Tetragonal TaNbPt3 from first principles

This crystal was built from Ta2Ni3 (P4/nmm; itself a constructed crystal) by making a 1 + 1 superlattice of Ta and Nb (100) planes, then replacing Ni by Pt.

We optimised the atoms and lattice with plane-wave r2SCAN in VASP, keeping the symmetry. For comparison we relaxed it with PBEsol (VASP) and the machine-learned potential PET-OMat-S.

Computing times, on virtual CPUs of a shared Intel Xeon server
Method | k-points | One run
r2SCAN (VASP) | 10×10×2 | not given
r2SCAN (GPAW) | 10×10×2 | 3.5 min on 8 CPUs
PBEsol (VASP) | 10×10×2 | not given
OFR2 (VASP) | 10×10×2 | not given
r2SCAN+rVV10 (VASP) | 10×10×2 | not given
PET-OMat-S | n/a | under 1 s on 1 CPU
One run is the wall time to compute the 10-atom cell from scratch, at fixed geometry with those k-points, plus any analysis of its bands, orbitals and charges, which differs between methods.

The density of states is a broadened average over interpolated bands, and can be 20% or more from the value at the Fermi level itself.

Method | Formation energy (eV/atom) | Volume per atom (Å³) | Bulk modulus (GPa) | Density of states at E_F (states/eV per atom)
r2SCAN | −0.721 | 16.46 | n/a | 0.50
PBEsol | −0.659 | 16.14 | n/a | 0.56
PET-OMat-S | −0.651 | 16.72 | 225 | n/a

It has no band gap in r2SCAN, and the states at the Fermi level are mainly Pt d, Nb d and Ta d.

At 0 K, PET-OMat-S finds no imaginary vibration in a supercell of 40 atoms.

The crystal is tetragonal (P4mm). Its primitive cell in fractional coordinates:
a, b, c = 3.383, 3.383, 14.383 Å; α, β, γ = 90°, 90°, 90°
Pt 0 0.5 0.742
Pt 0.5 0 0.2574
Pt 0 0.5 0.5515
Pt 0.5 0 0.449
Pt 0 0.5 0.1491
Pt 0.5 0 0.8506
Nb 0 0.5 0.9383
Nb 0 0.5 0.3535
Ta 0.5 0 0.0621
Ta 0.5 0 0.6465